Relaxed structures from a DFT study of interstitial H in amorphous In-Ga-Zn oxide (In:Ga:Zn = 1:1:4)

They can include metastable forms and reference structures, such as a clean host or a free molecule. Learned potentials proposed many of the starting structures, and made any amorphous part.

A periodic cell (Ga12HIn12O84Zn48, charge +1), relaxed in r2SCAN:
157
Lattice="12.5209 0 0 0 12.5209 0 0 0 12.5209" pbc="T T T"
O 5.932 4.485 0.128
Zn 11.855 8.118 0.171
Zn 7.706 10.636 0.226
Zn 11.185 2.079 0.285
H 1.276 6.846 0.288
Ga 7.423 7.71 0.319
O 8.729 9.019 0.316
O 3.037 3.612 0.416
O 5.288 1.086 0.622
In 9.84 5.314 0.588
O 5.817 8.534 0.701
Ga 3.656 1.879 0.763
O 8.406 3.823 0.892
O 0.379 2.694 1.143
In 2.032 9.357 1.092
In 1.101 0.486 1.326
O 0.925 5.44 1.29
O 8.202 6.531 1.558
O 12.488 8.742 1.845
O 10.953 11.325 1.95
In 9.263 0.013 1.983
O 7.459 11.297 2.014
Zn 6.275 0.374 2.081
O 10.406 1.789 2.052
In 6.649 4.825 2.052
O 1.936 11.185 2.054
Ga 12.427 4.201 2.208
O 2.841 1.335 2.343
O 2.965 8.031 2.378
O 10.737 4.9 2.483
Zn 8.876 2.91 2.604
Zn 1.625 6.701 2.571
In 4.997 8.389 2.665
Ga 11.367 9.812 2.809
O 7.838 1.244 2.959
Zn 8.671 7.683 3.038
O 5.436 6.315 3.119
O 5.065 3.542 3.184
Zn 3.363 11.685 3.258
O 0.393 0.641 3.482
O 5.014 0.232 3.635
O 8 4.325 3.645
O 6.904 8.555 3.576
O 9.741 9.252 3.609
Zn 7.847 10.22 3.562
Zn 1.825 2.106 3.745
Zn 11.382 1.787 3.827
O 0.37 3.39 3.83
Ga 4.94 2.009 4.142
O 0.611 6.523 4.139
Zn 4.364 5.075 4.194
Zn 9.748 5.244 4.168
O 4.436 10.04 4.195
O 12.28 10.061 4.426
Ga 0.568 11.728 4.649
Zn 6.667 6.977 4.734
O 8.727 6.803 4.805
Zn 8.246 0.963 4.882
O 9.869 2.114 4.901
Zn 0.388 8.217 4.968
Zn 5.666 11.39 4.985
O 7.611 11.414 5.028
O 2.369 11.646 5.085
O 3.292 2.074 5.21
O 6.375 2.168 5.336
Zn 7.022 4.009 5.297
In 0.446 4.84 5.347
O 2.786 4.907 5.357
Zn 10.303 9.208 5.463
O 5.686 5.467 5.704
Zn 3.163 9.847 5.728
O 10.905 4.916 5.795
O 1.922 8.429 6.143
O 12.17 12.444 6.071
O 11.457 7.994 6.344
Zn 3.231 0.349 6.357
Zn 9.866 3.321 6.393
Ga 2.778 3.372 6.441
Zn 2.572 6.605 6.454
O 5.135 -0.001 6.666
O 8.211 4.435 6.747
Zn 8.372 6.379 6.675
O 0.913 3.12 6.763
O 8.155 0.67 6.913
Zn 8.112 11.193 6.917
Ga 6.407 1.318 7.004
O 6.819 7.615 6.984
O 9.963 10.364 7.077
Zn 0.382 1.323 7.317
O 0.886 5.867 7.262
Ga 5.55 6.307 7.366
In 11.231 6.233 7.492
Ga 11.51 11.401 7.461
O 3.933 7.032 7.682
O 3.501 10.396 7.678
Zn 0.744 8.371 7.814
O 2.208 0.743 7.965
O 0.274 10.289 8.084
O 3.189 3.644 8.189
O 6.728 10.644 8.152
Zn 9.599 0.894 8.285
O 6.255 2.529 8.302
O 9.739 2.772 8.254
O 9.326 6.783 8.283
Zn 10.104 8.731 8.433
Zn 1.95 11.321 8.447
Zn 4.986 11.479 8.428
Zn 7.857 3.58 8.494
O 11.59 0.429 8.552
Zn 6.859 8.724 8.584
Zn 3.688 8.701 8.689
In 1.124 4.281 8.768
O 6.118 5.466 8.918
Zn 5.008 3.836 8.983
O 11.58 4.858 9.056
O 11.745 7.81 9.09
O 1.912 8.49 9.507
O 8.625 9.11 9.63
O 9.01 12.166 9.587
Zn 8.266 6.137 9.758
O 5.297 8.602 9.829
In 2.949 1.661 9.894
Zn 7.688 10.852 9.881
O 4.326 12.513 9.995
In 10.413 3.538 10.119
Zn 0.422 9.744 10.138
O 1.018 2.576 10.184
O 8.445 4.277 10.291
O 1.283 11.581 10.268
Zn 12.46 0.612 10.415
Zn 11.898 6.34 10.43
Zn 5.557 6.735 10.472
O 4.381 3.042 10.615
O 1.179 5.447 10.582
Zn 2.369 7.043 10.683
O 10.483 1.679 11.003
Ga 8.926 0.693 11.076
O 7.366 1.594 11.201
O 3.937 6.074 11.179
O 7.334 6.901 11.213
Zn 9.679 8.671 11.192
Zn 5.768 0.483 11.317
O 11.475 9.651 11.448
O 6.439 11.049 11.365
Zn 2.925 11.648 11.365
Zn 5.136 9.524 11.61
Zn 7.343 3.413 11.803
O 10.605 6.901 11.838
Ga 4.289 4.424 11.879
O 11.277 4.131 12.005
O 2.571 0.915 12.085
In 1.071 3.938 12.077
O 3.346 9.992 12.133
O 1.307 7.694 12.302
O 12.214 0.273 12.36
Zn 11.085 11.231 12.465
O 9.222 12.017 12.45

A periodic cell (Ga12HIn12O84Zn48, charge +1), relaxed in HSE06:
157
Lattice="12.5209 0 0 0 12.5209 0 0 0 12.5209" pbc="T T T"
O 5.923 4.461 0.142
Zn 11.868 8.128 0.172
Zn 7.714 10.634 0.232
Zn 11.194 2.088 0.284
H 1.275 6.841 0.313
Ga 7.43 7.704 0.301
O 8.725 9.014 0.288
O 3.034 3.606 0.396
O 5.275 1.075 0.63
In 9.853 5.321 0.592
O 5.828 8.527 0.7
Ga 3.652 1.881 0.765
O 8.416 3.847 0.876
O 0.377 2.712 1.136
In 2.046 9.357 1.103
In 1.112 0.486 1.331
O 0.94 5.447 1.299
O 8.205 6.536 1.546
O 12.494 8.76 1.849
In 9.26 0.013 1.971
O 10.396 1.785 2.042
In 6.652 4.838 2.042
O 1.946 11.188 2.039
O 7.469 11.299 2.013
O 10.932 11.319 1.96
Zn 6.269 0.367 2.09
Ga 12.434 4.214 2.204
O 2.821 1.354 2.334
O 2.975 8.035 2.379
O 10.749 4.916 2.473
Zn 8.853 2.898 2.567
Zn 1.609 6.723 2.589
In 5.005 8.372 2.647
Ga 11.364 9.812 2.811
O 7.847 1.229 2.951
Zn 8.659 7.685 3.04
O 5.439 6.311 3.102
O 5.065 3.534 3.19
Zn 3.358 11.647 3.279
O 0.389 0.634 3.485
O 4.997 0.236 3.634
O 7.991 4.309 3.618
O 6.889 8.559 3.57
O 9.741 9.251 3.608
Zn 7.845 10.218 3.561
Zn 1.814 2.105 3.748
Zn 11.377 1.798 3.805
O 0.364 3.4 3.825
Ga 4.928 2.007 4.149
Zn 4.369 5.068 4.186
Zn 9.741 5.228 4.158
O 0.605 6.53 4.159
O 4.429 10.034 4.204
O 12.259 10.069 4.435
Zn 6.661 6.979 4.729
Ga 0.56 11.732 4.66
O 8.7 6.771 4.781
Zn 8.25 0.967 4.88
O 9.881 2.097 4.913
Zn 0.357 8.208 5.017
Zn 5.657 11.397 4.987
O 7.602 11.411 5.025
O 2.357 11.642 5.095
O 3.283 2.08 5.216
O 6.367 2.163 5.331
Zn 7.016 4.007 5.276
In 0.434 4.838 5.344
O 2.774 4.913 5.338
Zn 10.327 9.272 5.46
O 5.684 5.47 5.693
Zn 3.151 9.841 5.743
O 10.905 4.921 5.798
O 12.191 12.436 6.095
O 1.898 8.432 6.169
Zn 3.229 0.356 6.36
Zn 9.868 3.32 6.393
Ga 2.76 3.39 6.429
O 11.405 7.998 6.366
Zn 2.558 6.601 6.454
O 5.132 0.006 6.671
O 8.205 4.421 6.726
Zn 8.38 6.365 6.662
O 0.907 3.122 6.758
O 8.148 0.676 6.912
Zn 8.108 11.206 6.913
Ga 6.406 1.321 6.996
O 6.83 7.605 6.979
O 9.972 10.396 7.074
Zn 0.395 1.323 7.333
O 0.877 5.849 7.256
Ga 5.551 6.312 7.349
In 11.242 6.219 7.502
Ga 11.519 11.409 7.483
O 3.945 7.057 7.638
O 3.497 10.401 7.687
Zn 0.748 8.373 7.855
O 2.221 0.753 7.98
O 0.266 10.29 8.117
O 3.175 3.692 8.161
O 6.733 10.646 8.154
Zn 9.598 0.9 8.288
O 6.251 2.527 8.291
O 9.739 2.775 8.257
O 9.336 6.754 8.27
Zn 10.117 8.706 8.393
Zn 4.987 11.48 8.429
Zn 7.856 3.575 8.476
Zn 1.949 11.331 8.455
O 11.593 0.434 8.562
Zn 6.86 8.728 8.57
Zn 3.686 8.696 8.687
In 1.132 4.276 8.771
O 6.099 5.465 8.898
Zn 4.991 3.827 8.958
O 11.591 4.834 9.055
O 11.747 7.776 9.087
O 1.921 8.487 9.531
O 8.65 9.099 9.605
O 9.002 12.184 9.593
Zn 8.269 6.132 9.752
O 5.299 8.6 9.822
In 2.952 1.646 9.927
Zn 7.711 10.838 9.873
O 4.328 12.512 10.006
In 10.406 3.537 10.117
O 1.039 2.576 10.186
Zn 0.443 9.764 10.16
O 8.447 4.272 10.274
O 1.297 11.593 10.279
Zn 12.475 0.624 10.427
Zn 11.893 6.312 10.437
Zn 5.554 6.731 10.448
O 4.362 3.053 10.597
O 1.184 5.432 10.584
Zn 2.365 7.034 10.715
O 10.479 1.691 11.009
Ga 8.929 0.698 11.082
O 7.373 1.591 11.224
O 3.947 6.071 11.186
O 7.329 6.894 11.201
Zn 9.698 8.674 11.179
Zn 5.781 0.47 11.333
O 6.456 11.039 11.359
Zn 2.937 11.643 11.375
O 11.488 9.658 11.457
Zn 5.142 9.522 11.611
Zn 7.351 3.421 11.797
Ga 4.291 4.421 11.874
O 10.616 6.9 11.852
O 11.278 4.146 11.991
O 2.575 0.912 12.091
In 1.074 3.942 12.079
O 3.351 9.988 12.15
O 1.314 7.687 12.331
O 12.225 0.279 12.377
Zn 11.09 11.239 12.479
O 9.228 12.023 12.45

A periodic cell (Ga12HIn12O84Zn48, charge +1), relaxed in r2SCAN:
157
Lattice="12.5209 0 0 0 12.5209 0 0 0 12.5209" pbc="T T T"
Zn 11.002 11.203 0
O 5.903 4.56 0.105
Zn 11.803 8.076 0.213
Zn 11.169 2.019 0.274
Ga 7.357 7.67 0.307
O 8.645 8.99 0.334
Zn 7.711 10.654 0.25
O 3.022 3.601 0.426
O 5.285 1.085 0.604
In 9.842 5.276 0.601
Ga 3.644 1.857 0.736
O 5.762 8.504 0.691
O 8.364 3.816 0.93
In 1.922 9.375 1.053
O 0.368 2.615 1.159
In 1.087 0.478 1.29
O 0.788 5.368 1.264
O 8.171 6.505 1.539
O 12.41 8.633 1.923
O 2.014 11.205 1.927
In 9.239 0.034 2.021
O 7.436 11.314 2.033
O 10.894 11.287 1.989
Zn 6.268 0.405 2.082
O 10.403 1.785 2.061
In 6.637 4.823 2.063
Ga 12.378 4.122 2.23
O 2.841 1.317 2.319
O 2.884 7.998 2.256
Zn 1.386 6.778 2.413
O 10.684 4.832 2.52
In 4.912 8.363 2.647
Zn 8.917 2.957 2.682
Ga 11.326 9.78 2.869
O 7.818 1.29 2.969
Zn 8.607 7.684 2.975
O 5.405 6.318 3.101
O 5.097 3.537 3.196
Zn 3.351 11.717 3.23
O 0.395 0.609 3.434
O 5.013 0.242 3.63
O 6.861 8.539 3.57
O 9.681 9.216 3.596
Zn 7.817 10.212 3.566
Zn 1.82 2.069 3.73
O 8.022 4.431 3.685
Zn 11.381 1.727 3.858
O 0.352 3.344 3.854
O 0.57 6.536 4.121
O 4.399 10.04 4.144
Ga 4.945 2.008 4.164
Zn 4.348 5.081 4.169
Zn 9.77 5.31 4.218
O 12.363 10.057 4.376
Ga 0.55 11.731 4.649
Zn 6.653 7.036 4.788
Zn 8.227 0.958 4.882
O 9.831 2.158 4.854
O 8.832 6.966 4.906
Zn 0.355 8.236 4.98
Zn 5.626 11.389 4.975
O 7.566 11.415 5.022
O 2.359 11.679 5.062
O 3.285 2.04 5.198
Zn 7.029 4.005 5.295
In 0.44 4.847 5.316
O 2.776 4.881 5.322
O 6.378 2.176 5.361
Zn 9.98 8.701 5.457
O 5.715 5.472 5.666
Zn 3.111 9.857 5.672
O 10.906 4.926 5.836
O 12.053 0 5.971
O 1.933 8.401 6.108
Zn 3.215 0.319 6.406
Ga 2.755 3.346 6.402
Zn 9.877 3.309 6.389
Zn 2.568 6.589 6.402
O 11.447 7.951 6.369
O 5.14 0.021 6.668
O 0.897 3.08 6.761
O 8.208 4.407 6.771
Zn 8.393 6.322 6.752
O 8.186 0.652 6.905
Zn 8.118 11.159 6.892
Ga 6.438 1.306 7.019
O 6.853 7.565 6.993
O 9.908 10.262 7.029
Zn 0.365 1.264 7.313
O 0.917 5.815 7.253
Ga 5.565 6.251 7.348
Ga 11.455 11.332 7.294
In 11.31 6.227 7.552
O 3.972 7.033 7.571
O 3.523 10.44 7.597
Zn 0.809 8.453 7.821
O 0.339 10.33 7.756
O 2.171 0.695 8.013
O 3.206 3.616 8.136
O 6.723 10.622 8.14
Zn 9.621 0.89 8.285
O 9.804 2.783 8.261
O 9.404 6.766 8.327
O 6.315 2.484 8.352
Zn 10.153 8.759 8.445
Zn 4.99 11.485 8.413
O 11.564 0.316 8.511
Zn 7.889 3.586 8.541
Zn 3.764 8.707 8.513
Zn 1.904 11.224 8.455
Zn 6.871 8.7 8.58
In 1.164 4.239 8.737
O 6.059 5.404 8.91
Zn 5.001 3.748 8.96
O 11.836 7.912 9.135
O 11.684 4.935 9.187
O 2.041 8.59 9.406
O 8.613 9.073 9.616
O 8.973 12.2 9.6
O 5.288 8.553 9.8
In 2.903 1.636 9.931
Zn 8.407 6.191 9.864
Zn 7.713 10.836 9.851
O 4.315 12.493 9.999
In 10.476 3.543 10.128
O 1.043 2.66 10.21
O 8.5 4.299 10.316
O 1.219 11.411 10.285
Zn 12.31 0.337 10.38
Zn 5.506 6.659 10.399
Zn 0.478 9.513 10.406
Zn 12.043 6.48 10.482
O 4.301 3.103 10.622
O 1.325 5.45 10.601
H 2.249 5.801 10.752
O 10.475 1.656 10.977
Ga 8.886 0.723 11.086
Zn 2.807 7.929 11.085
O 7.335 1.641 11.194
O 3.788 6.174 11.195
O 7.268 6.88 11.192
Zn 9.621 8.671 11.22
Zn 5.766 0.488 11.301
Zn 2.917 11.547 11.303
O 6.473 11.063 11.35
O 11.3 9.658 11.483
Zn 5.251 9.536 11.573
Zn 7.326 3.453 11.812
O 10.582 6.852 11.822
Ga 4.242 4.482 11.899
O 11.279 4.072 12.043
O 1.099 8.229 11.998
O 3.366 9.787 11.957
O 2.581 0.838 12.057
In 1.034 3.908 12.125
O 12.179 0.212 12.342
O 9.172 12.068 12.482

A periodic cell (Ga12HIn12O84Zn48, charge +1), relaxed in HSE06:
157
Lattice="12.5209 0 0 0 12.5209 0 0 0 12.5209" pbc="T T T"
Zn 11.005 11.208 0.015
O 5.895 4.544 0.116
Zn 11.815 8.1 0.209
Zn 11.177 2.027 0.27
Ga 7.364 7.665 0.291
O 8.642 8.985 0.311
Zn 7.718 10.653 0.256
O 3.024 3.595 0.409
O 5.274 1.077 0.613
In 9.857 5.282 0.604
Ga 3.643 1.859 0.742
O 5.776 8.499 0.692
O 8.374 3.843 0.915
In 1.934 9.383 1.067
O 0.367 2.626 1.154
In 1.095 0.486 1.292
O 0.813 5.364 1.268
O 8.173 6.509 1.527
O 12.409 8.649 1.928
O 2.017 11.214 1.916
In 9.237 0.038 2.008
O 10.392 1.788 2.049
O 7.446 11.319 2.032
O 10.87 11.284 2.001
Zn 6.265 0.4 2.091
In 6.638 4.838 2.054
Ga 12.387 4.134 2.223
O 2.824 1.333 2.314
O 2.895 8.008 2.256
Zn 1.386 6.786 2.421
O 10.699 4.852 2.509
Zn 8.891 2.947 2.645
In 4.92 8.351 2.631
Ga 11.322 9.783 2.875
O 7.828 1.277 2.964
Zn 8.589 7.687 2.972
O 5.409 6.319 3.085
O 5.105 3.534 3.204
Zn 3.347 11.692 3.245
O 0.39 0.608 3.438
O 5 0.249 3.63
O 6.849 8.544 3.566
O 9.678 9.213 3.592
Zn 7.817 10.215 3.563
Zn 1.811 2.07 3.735
O 8.019 4.42 3.661
Zn 11.377 1.748 3.829
O 0.349 3.358 3.848
O 0.577 6.54 4.132
O 4.394 10.034 4.148
Ga 4.936 2.009 4.171
Zn 4.355 5.08 4.161
Zn 9.766 5.298 4.211
O 12.358 10.061 4.376
Ga 0.548 11.731 4.648
Zn 6.654 7.051 4.796
Zn 8.233 0.958 4.883
O 9.846 2.133 4.871
O 8.82 6.954 4.89
Zn 0.336 8.234 5.005
Zn 5.618 11.397 4.976
O 7.557 11.411 5.02
O 2.353 11.677 5.068
O 3.28 2.05 5.204
Zn 7.022 4.003 5.274
In 0.431 4.851 5.312
O 2.767 4.889 5.304
O 6.373 2.17 5.356
Zn 9.967 8.691 5.447
O 5.719 5.479 5.655
Zn 3.107 9.853 5.683
O 10.909 4.928 5.836
O 12.089 12.487 6.004
O 1.907 8.414 6.131
Zn 3.211 0.326 6.41
Zn 9.883 3.307 6.389
Ga 2.739 3.366 6.391
Zn 2.55 6.592 6.4
O 11.416 7.939 6.377
O 5.136 0.026 6.672
O 8.205 4.392 6.749
Zn 8.397 6.303 6.744
O 0.894 3.08 6.759
O 8.178 0.651 6.908
Zn 8.117 11.164 6.888
Ga 6.436 1.306 7.011
O 6.865 7.557 6.986
O 9.912 10.27 7.029
O 0.909 5.799 7.247
Zn 0.374 1.26 7.327
Ga 5.562 6.26 7.331
Ga 11.459 11.324 7.319
O 3.987 7.077 7.506
In 11.316 6.214 7.56
O 3.512 10.447 7.607
Zn 0.809 8.444 7.851
O 0.295 10.312 7.877
O 2.18 0.703 8.029
O 3.197 3.667 8.109
O 6.724 10.623 8.143
Zn 9.62 0.89 8.289
O 6.309 2.485 8.337
O 9.803 2.781 8.264
O 9.407 6.738 8.317
Zn 10.162 8.737 8.421
Zn 4.987 11.486 8.412
O 11.562 0.317 8.52
Zn 7.893 3.569 8.521
Zn 3.755 8.706 8.516
Zn 1.898 11.233 8.466
Zn 6.871 8.703 8.57
In 1.172 4.233 8.738
Zn 4.989 3.744 8.938
O 6.032 5.414 8.891
O 11.829 7.859 9.125
O 11.692 4.905 9.18
O 2.046 8.579 9.427
O 8.629 9.061 9.601
O 8.965 12.212 9.607
O 5.286 8.552 9.793
Zn 7.73 10.825 9.843
Zn 8.394 6.178 9.852
In 2.908 1.626 9.962
O 4.316 12.496 10.01
In 10.467 3.541 10.127
O 1.073 2.669 10.214
O 8.499 4.291 10.297
O 1.242 11.427 10.307
Zn 12.32 0.327 10.389
Zn 5.496 6.66 10.386
Zn 0.495 9.534 10.413
Zn 12.028 6.446 10.484
O 4.29 3.111 10.604
O 1.329 5.44 10.605
H 2.248 5.79 10.754
O 10.467 1.668 10.983
Ga 8.887 0.726 11.091
Zn 2.805 7.927 11.109
O 7.34 1.638 11.213
O 3.787 6.166 11.199
O 7.262 6.874 11.182
Zn 9.636 8.676 11.212
Zn 5.777 0.479 11.316
O 6.488 11.055 11.347
Zn 2.934 11.547 11.32
O 11.308 9.67 11.48
Zn 5.26 9.535 11.572
Zn 7.333 3.46 11.807
O 10.594 6.851 11.841
Ga 4.244 4.477 11.892
O 11.284 4.086 12.03
O 1.111 8.26 12.02
O 3.38 9.789 11.98
O 2.584 0.841 12.067
In 1.041 3.91 12.126
O 12.185 0.217 12.356
O 9.176 12.073 12.483

A periodic cell (Ga12HIn12O84Zn48, charge +1), relaxed in r2SCAN:
157
Lattice="12.5209 0 0 0 12.5209 0 0 0 12.5209" pbc="T T T"
O 5.988 4.527 0.132
Zn 11.932 8.066 0.17
Zn 7.722 10.645 0.229
Zn 11.215 1.893 0.325
Ga 7.374 7.705 0.329
O 8.691 8.998 0.338
O 3.161 3.639 0.526
O 5.328 1.079 0.624
In 9.688 5.392 0.68
O 5.771 8.504 0.689
Ga 3.703 1.864 0.788
O 8.395 3.79 0.917
In 2.124 9.424 0.999
O 0.357 2.669 1.057
O 0.769 5.388 1.169
In 1.131 0.461 1.309
O 8.124 6.543 1.609
O 12.443 8.547 1.944
O 10.956 11.247 1.95
O 7.455 11.268 2.026
In 9.274 12.474 2.048
Zn 6.278 0.343 2.098
O 10.428 1.731 2.083
In 6.607 4.772 2.097
O 1.895 11.165 2.076
Ga 12.381 4.154 2.176
O 2.84 1.323 2.34
Zn 1.34 6.84 2.332
O 2.908 8.006 2.276
O 10.686 4.85 2.484
Zn 8.899 2.876 2.619
In 4.928 8.347 2.645
Ga 11.362 9.727 2.814
O 7.845 1.215 2.968
O 5.392 6.283 3.122
Zn 8.637 7.703 3.073
O 5.045 3.511 3.198
Zn 3.342 11.641 3.276
O 0.396 0.621 3.466
O 4.999 0.213 3.636
O 6.838 8.537 3.578
O 9.706 9.257 3.635
Zn 7.796 10.19 3.582
O 7.985 4.281 3.653
Zn 1.823 2.075 3.757
O 0.357 3.359 3.797
Zn 11.392 1.754 3.874
O 0.626 6.485 4.071
Ga 4.93 1.982 4.164
Zn 4.321 5.055 4.196
Zn 9.73 5.218 4.179
O 4.4 10.031 4.188
O 12.248 10.052 4.441
Zn 6.628 6.944 4.717
Ga 0.537 11.72 4.66
O 8.679 6.755 4.789
Zn 8.226 0.96 4.895
O 9.847 2.117 4.888
Zn 0.401 8.165 4.933
Zn 5.636 11.371 4.991
O 7.583 11.408 5.032
O 2.337 11.637 5.103
O 3.281 2.049 5.227
O 6.376 2.146 5.344
Zn 7.021 3.992 5.316
In 0.462 4.832 5.306
O 2.776 4.876 5.377
Zn 10.354 9.265 5.468
O 5.681 5.434 5.704
Zn 3.142 9.834 5.736
O 10.918 4.902 5.783
O 12.103 12.516 6.034
O 1.927 8.398 6.11
O 11.455 7.968 6.281
Zn 3.21 0.322 6.38
Zn 9.87 3.321 6.378
Ga 2.765 3.35 6.462
Zn 2.57 6.594 6.456
Zn 8.382 6.394 6.67
O 5.124 12.514 6.67
O 0.907 3.117 6.772
O 8.221 4.437 6.754
O 8.151 0.657 6.931
Zn 8.112 11.179 6.901
Ga 6.399 1.303 7.017
O 6.823 7.613 6.981
O 9.97 10.381 7.092
Zn 0.39 1.326 7.321
O 0.884 5.844 7.253
Ga 5.572 6.29 7.357
Ga 11.535 11.412 7.432
In 11.24 6.246 7.457
O 3.952 6.99 7.665
O 3.54 10.371 7.678
Zn 0.765 8.436 7.808
O 0.36 10.334 7.88
O 2.194 0.715 7.998
O 9.755 2.741 8.228
O 3.201 3.606 8.211
O 6.753 10.653 8.166
Zn 9.601 0.867 8.291
O 6.249 2.531 8.299
O 9.339 6.787 8.278
Zn 10.102 8.759 8.449
Zn 4.999 11.469 8.43
Zn 7.856 3.573 8.485
Zn 1.962 11.258 8.458
O 11.627 0.41 8.586
Zn 6.874 8.724 8.577
Zn 3.722 8.652 8.672
In 1.14 4.349 8.803
O 6.137 5.477 8.929
Zn 5.026 3.857 8.995
O 11.751 7.857 9.021
O 11.578 4.903 9.081
O 1.964 8.397 9.427
O 8.617 9.09 9.643
O 9.087 12.176 9.644
Zn 8.261 6.146 9.744
In 2.984 1.724 9.835
O 5.325 8.6 9.829
Zn 7.75 10.861 9.869
O 4.357 0.051 9.969
In 10.409 3.539 10.057
O 1.111 2.696 10.218
O 8.456 4.276 10.268
O 1.338 11.439 10.305
Zn 12.453 0.356 10.397
Zn 11.918 6.484 10.353
Zn 5.55 6.743 10.479
Zn 0.664 9.551 10.472
O 4.399 3.086 10.641
O 1.118 5.494 10.676
Zn 2.321 7.083 10.873
Ga 8.933 0.722 11.114
O 10.462 1.766 11.081
O 7.372 1.622 11.158
O 3.926 6.088 11.207
O 7.341 6.867 11.234
Zn 9.665 8.652 11.225
Zn 5.797 0.491 11.309
O 6.499 11.082 11.341
Zn 3.007 11.732 11.336
O 11.39 9.624 11.441
Zn 5.206 9.553 11.585
Zn 7.368 3.425 11.798
Ga 4.349 4.457 11.908
O 10.616 6.863 11.863
O 11.156 4.226 12.028
H 11.707 5.024 11.998
O 1.242 8.271 12.024
O 2.572 0.98 12.083
In 1.296 3.89 12.105
O 3.562 10.21 12.247
O 12.23 0.178 12.332
Zn 11.037 11.16 12.481
O 9.223 12.055 12.494

A periodic cell (Ga12HIn12O84Zn48, charge +1), relaxed in HSE06:
157
Lattice="12.5209 0 0 0 12.5209 0 0 0 12.5209" pbc="T T T"
O 5.986 4.512 0.149
Zn 11.936 8.087 0.181
Zn 7.731 10.649 0.234
Zn 11.226 1.912 0.315
Ga 7.38 7.7 0.31
O 8.684 8.996 0.307
O 3.171 3.635 0.512
O 5.317 1.068 0.629
In 9.702 5.409 0.695
O 5.782 8.498 0.687
Ga 3.701 1.863 0.788
O 8.404 3.821 0.908
O 0.359 2.692 1.046
In 2.176 9.431 0.988
O 0.787 5.393 1.175
In 1.144 0.463 1.305
O 8.132 6.554 1.596
O 12.405 8.522 1.974
O 1.913 11.167 2.045
O 10.93 11.235 1.963
O 7.466 11.275 2.025
In 9.274 12.481 2.033
Zn 6.275 0.34 2.106
O 10.42 1.731 2.067
In 6.609 4.783 2.095
Ga 12.39 4.168 2.171
O 2.822 1.341 2.329
Zn 1.317 6.87 2.346
O 2.922 8.017 2.27
O 10.701 4.869 2.482
Zn 8.879 2.869 2.584
In 4.938 8.326 2.628
Ga 11.345 9.721 2.825
O 7.856 1.205 2.959
O 5.396 6.281 3.112
Zn 8.621 7.704 3.08
O 5.049 3.508 3.207
Zn 3.334 11.609 3.294
O 0.392 0.611 3.465
O 4.982 0.219 3.632
O 7.981 4.272 3.632
O 6.822 8.543 3.574
O 9.692 9.258 3.642
Zn 7.792 10.193 3.579
Zn 11.389 1.767 3.844
Zn 1.813 2.07 3.759
O 0.354 3.366 3.789
O 0.643 6.485 4.098
Ga 4.918 1.982 4.17
Zn 4.323 5.049 4.192
Zn 9.727 5.208 4.176
O 4.392 10.026 4.201
O 12.232 10.056 4.447
Zn 6.623 6.954 4.721
Ga 0.526 11.721 4.666
O 8.662 6.735 4.775
Zn 8.231 0.965 4.891
O 9.862 2.096 4.898
Zn 0.371 8.154 4.971
Zn 5.624 11.38 4.992
O 7.569 11.408 5.029
O 2.324 11.632 5.109
O 3.273 2.053 5.233
O 6.369 2.142 5.338
Zn 7.013 3.991 5.295
In 0.456 4.825 5.304
O 2.77 4.874 5.371
Zn 10.356 9.292 5.47
O 5.68 5.439 5.696
Zn 3.13 9.827 5.749
O 10.923 4.903 5.787
O 1.9 8.403 6.135
O 12.122 12.499 6.057
O 11.407 7.959 6.295
Zn 3.205 0.325 6.381
Zn 9.876 3.316 6.375
Ga 2.747 3.358 6.458
Zn 2.552 6.591 6.452
O 5.119 0 6.673
O 8.218 4.418 6.732
Zn 8.386 6.373 6.662
O 0.9 3.112 6.765
O 8.144 0.661 6.929
Zn 8.107 11.189 6.893
Ga 6.397 1.305 7.006
O 6.834 7.603 6.974
O 9.975 10.399 7.09
Zn 0.396 1.321 7.334
O 0.879 5.821 7.256
Ga 5.569 6.299 7.341
In 11.251 6.23 7.467
Ga 11.54 11.409 7.45
O 3.96 7.022 7.616
O 3.532 10.379 7.688
Zn 0.769 8.436 7.843
O 0.341 10.328 7.942
O 2.201 0.72 8.009
O 9.76 2.741 8.229
O 3.187 3.621 8.198
O 6.756 10.656 8.164
Zn 9.6 0.87 8.29
O 6.246 2.529 8.286
O 9.348 6.756 8.267
Zn 10.111 8.732 8.414
Zn 4.998 11.472 8.427
Zn 7.859 3.561 8.464
Zn 1.955 11.266 8.468
O 11.629 0.405 8.596
Zn 6.874 8.73 8.564
Zn 3.716 8.65 8.669
In 1.145 4.347 8.815
O 6.113 5.482 8.91
Zn 5.019 3.85 8.974
O 11.75 7.824 9.017
O 11.586 4.879 9.087
O 1.971 8.39 9.452
O 8.638 9.078 9.621
O 9.077 12.192 9.646
Zn 8.255 6.138 9.737
In 2.994 1.73 9.845
O 5.327 8.599 9.817
Zn 7.772 10.848 9.857
O 4.361 0.065 9.971
In 10.396 3.539 10.055
O 1.149 2.716 10.227
O 8.451 4.269 10.245
O 1.351 11.442 10.322
Zn 12.46 0.337 10.407
Zn 11.905 6.462 10.361
Zn 5.54 6.743 10.461
Zn 0.68 9.559 10.49
O 4.394 3.101 10.629
O 1.115 5.487 10.686
Zn 2.312 7.076 10.902
Ga 8.936 0.727 11.117
O 10.457 1.776 11.077
O 7.38 1.622 11.184
O 3.93 6.089 11.223
O 7.331 6.861 11.221
Zn 9.683 8.658 11.215
Zn 5.811 0.487 11.319
O 6.521 11.079 11.332
Zn 3.025 11.742 11.335
O 11.402 9.634 11.451
Zn 5.229 9.556 11.577
Zn 7.38 3.435 11.798
Ga 4.361 4.457 11.906
O 10.629 6.865 11.878
O 11.126 4.231 12.028
H 11.712 4.998 12.016
O 2.575 0.981 12.087
In 1.316 3.901 12.113
O 1.253 8.29 12.053
O 3.584 10.214 12.232
O 12.236 0.185 12.347
Zn 11.043 11.166 12.5
O 9.231 12.061 12.492
